Relaxed surfaces of Sc5S4Cu3 (R-3m)

Miller indices refer to the conventional cell with roughly a = 3.7 Å, c = 54.0 Å. A slab's termination, or an adsorbate's site, needn't be the most stable one. Unless it was free, the lattice is the bulk crystal's, which may come from another functional.

A (01-18) slab (12 Cu, 16 S and 20 Sc atoms), relaxed in r2SCAN with the first 18 atoms held:
48
Lattice="3.6757 0 0 0 19.6186 0 0 0 26.3047" pbc="T T F"
Sc 0 12.23 11.106
S 1.838 10.416 11.412
Sc 0 8.6 11.717
Cu 0 18.409 11.717
S 1.838 6.783 12.022
Sc 0 4.969 12.329
S 1.838 3.138 12.627
Sc 0 1.294 12.919
Cu 1.838 18.868 13.115
Cu 0 16.572 13.19
Sc 1.838 14.528 13.386
S 0 12.684 13.678
Sc 1.838 10.853 13.976
S 0 9.039 14.282
Sc 1.838 7.222 14.587
Cu 1.838 17.032 14.587
S 0 5.405 14.892
Sc 1.838 3.592 15.199
S 0 15.119 7.698
Sc 1.838 16.905 7.878
S 0 11.647 8.407
Sc 1.838 13.475 8.437
Cu 1.838 0.244 8.716
S 0 8.106 9.004
Sc 1.838 9.934 9.021
Cu 0 18.374 8.987
Sc 1.838 6.386 9.61
S 0 4.537 9.654
Sc 1.838 2.718 10.131
Cu 0 0.787 10.236
Sc 0 15.781 10.42
Cu 1.838 17.83 10.418
S 1.838 14.017 10.867
S 0 1.804 15.437
Sc 1.838 0.041 15.885
Cu 0 17.611 15.887
Cu 1.838 15.035 16.069
Sc 0 13.104 16.174
Sc 0 9.436 16.694
S 1.838 11.285 16.65
Sc 0 5.888 17.284
S 1.838 7.716 17.301
Cu 1.838 17.066 17.317
Cu 0 15.578 17.589
Sc 0 2.347 17.868
S 1.838 4.175 17.898
Sc 0 18.535 18.426
S 1.838 0.703 18.606

A (01-18) slab (12 Cu, 16 S and 20 Sc atoms), relaxed in r2SCAN with the first 18 atoms held:
48
Lattice="3.6757 0 0 0 19.6186 0 0 0 26.1837" pbc="T T F"
Sc 1.838 19.117 11.181
S 0 17.303 11.487
Cu 1.838 5.677 11.792
Sc 1.838 15.487 11.792
S 0 13.67 12.097
Sc 1.838 11.856 12.404
S 0 10.024 12.702
Sc 1.838 8.181 12.994
Cu 0 6.137 13.19
Cu 1.838 3.84 13.265
Sc 0 1.796 13.46
S 1.838 19.571 13.753
Sc 0 17.739 14.05
S 1.838 15.926 14.357
Cu 0 4.3 14.662
Sc 0 14.109 14.662
S 1.838 12.292 14.967
Sc 0 10.479 15.274
S 1.838 2.342 7.589
Sc 0 4.157 7.702
Sc 0 0.754 8.458
Cu 1.838 5.823 8.53
Cu 0 7.363 8.502
S 1.838 18.523 8.485
S 1.838 14.975 9.084
Sc 0 16.802 9.097
S 1.838 11.401 9.746
Sc 0 13.25 9.689
Cu 0 5.545 10.104
Sc 1.838 3.11 10.197
Cu 1.838 7.581 10.211
Sc 0 9.553 10.199
S 0 1.304 10.882
Cu 0 4.05 11.905
S 1.838 8.634 15.495
Sc 0 6.792 15.829
Cu 1.838 4.425 16.057
Sc 1.838 0.446 16.25
Cu 0 2.534 16.337
S 0 18.206 16.715
Sc 1.838 16.335 16.772
Sc 1.838 12.683 17.376
S 0 14.559 17.369
Cu 1.838 2.819 17.859
Sc 1.838 9.019 17.929
S 0 10.916 17.974
Sc 1.838 5.544 18.294
S 0 7.276 18.524

A (0 1 -1 11) slab (12 Cu, 16 S and 20 Sc atoms), relaxed in r2SCAN with the first 13 atoms held:
48
Lattice="3.6757 0 0 1.8379 21.1912 0 0 0 25.8473" pbc="T T F"
Cu 1.838 13.377 11.554
S 1.838 7.439 12.721
Sc 3.676 9.305 12.681
S 1.838 3.746 12.826
Sc 3.676 5.584 12.768
Cu 1.838 11.357 12.764
S 1.838 0.063 12.938
Sc 3.676 1.904 12.882
Cu 3.676 13.643 13.001
S 3.676 17.561 13.044
Sc 1.838 19.416 12.997
Sc 1.838 15.695 13.084
Cu 3.676 11.623 14.211
Cu 1.838 13.496 8.876
Cu 3.676 15.092 8.872
S 3.676 9.066 9.934
S 3.676 5.434 10.015
S 3.676 1.796 10.132
Sc 1.838 10.883 10.153
Cu 3.676 12.901 10.196
Sc 1.838 7.267 10.273
Cu 1.838 15.482 10.348
S 1.838 19.324 10.29
Sc 1.838 3.621 10.382
Sc 3.676 17.407 10.494
Sc 3.676 21.179 10.488
Sc 1.838 7.567 15.224
S 3.676 5.738 15.285
S 3.676 2.072 15.438
Sc 1.838 3.925 15.437
Cu 3.676 9.495 15.481
S 1.838 19.541 15.535
Sc 1.838 0.23 15.553
S 1.838 15.77 15.642
Sc 3.676 17.667 15.678
Cu 1.838 11.381 15.821
Sc 3.676 13.847 15.808
Cu 1.838 9.029 17.366
Cu 3.676 10.737 17.459
Sc 3.676 6.207 17.689
Sc 3.676 2.326 17.886
Sc 1.838 19.733 17.977
S 1.838 4.25 18.102
Sc 1.838 16.041 18.097
S 1.838 0.436 18.251
Sc 1.838 12.428 18.263
S 3.676 17.904 18.374
S 3.676 14.263 18.535

A (01-15) slab (24 Cu, 32 S and 40 Sc atoms), relaxed in r2SCAN with the first 34 atoms held:
96
Lattice="7.3515 0 0 1.8379 18.4656 0 0 0 27.0963" pbc="T T F"
Sc 3.676 14.06 11.667
Sc 7.351 14.06 11.667
S 1.838 3.425 11.801
S 5.514 3.425 11.801
Cu 3.676 7.861 12.024
Cu 7.351 7.861 12.024
S 1.838 12.297 12.246
S 5.514 12.297 12.246
Sc 3.676 1.662 12.38
Sc 7.351 1.662 12.38
Sc 3.676 10.521 12.822
Sc 7.351 10.521 12.822
S 3.676 18.384 12.964
S 7.351 18.384 12.964
Cu 1.838 8.532 13.333
Cu 5.514 8.532 13.333
Sc 1.838 16.636 13.548
Sc 5.514 16.636 13.548
Cu 3.676 6.275 13.764
Cu 7.351 6.275 13.764
S 3.676 14.889 14.132
S 7.351 14.889 14.132
Sc 1.838 4.286 14.275
Sc 5.514 4.286 14.275
Sc 1.838 13.145 14.717
Sc 5.514 13.145 14.717
S 3.676 2.511 14.85
S 7.351 2.511 14.85
Cu 1.838 6.946 15.073
Cu 5.514 6.946 15.073
S 3.676 11.382 15.295
S 7.351 11.382 15.295
Sc 1.838 0.747 15.429
Sc 5.514 0.747 15.429
Sc 1.839 18.092 7.784
S 3.695 16.567 7.955
S 7.333 16.568 7.954
Sc 1.836 5.827 8.413
Sc 5.515 5.829 8.413
S 3.676 4.043 8.498
S 7.351 4.058 8.505
Cu 1.84 8.872 8.799
Cu 5.511 8.868 8.798
Sc 1.838 14.975 8.828
Sc 5.514 14.992 8.809
S 3.68 13.178 9.108
S 7.347 13.178 9.109
Cu 3.674 7.435 9.28
Cu 7.353 7.438 9.272
Sc 1.836 2.541 9.465
Sc 5.515 2.543 9.466
Sc 5.513 11.49 9.843
S 3.676 0.774 9.872
S 7.351 0.788 9.944
Sc 1.838 11.501 9.853
Cu 3.675 9.6 10.255
Cu 7.351 9.598 10.253
Sc 3.662 17.504 10.442
Sc 7.365 17.504 10.442
Cu 1.836 7.163 10.782
Cu 5.515 7.168 10.778
Sc 3.676 5.132 11.13
Sc 7.351 5.128 11.119
S 5.514 15.808 11.137
S 1.838 15.798 11.158
S 5.514 17.475 15.938
Sc 1.838 9.675 15.966
Sc 5.514 9.679 15.977
S 1.838 17.464 15.96
Cu 3.677 7.645 16.315
Cu 7.35 7.639 16.318
Sc 3.69 15.768 16.654
Sc 7.338 15.769 16.655
Cu 1.838 5.207 16.841
Cu 5.514 5.209 16.843
Sc 3.675 3.306 17.243
S 1.838 14.033 17.224
S 5.514 14.019 17.152
Sc 7.352 3.317 17.253
Sc 3.678 12.266 17.631
Sc 7.35 12.265 17.63
Cu 1.84 7.372 17.817
Cu 5.512 7.369 17.824
S 1.833 1.629 17.988
S 5.518 1.629 17.987
Cu 3.674 5.936 18.297
Cu 7.354 5.939 18.298
Sc 1.838 18.281 18.287
Sc 5.514 18.298 18.269
S 5.514 10.749 18.591
S 1.838 10.764 18.598
Sc 3.677 8.98 18.684
Sc 7.35 8.978 18.683
S 3.657 16.706 19.141
S 7.37 16.705 19.142
Sc 5.513 15.181 19.313
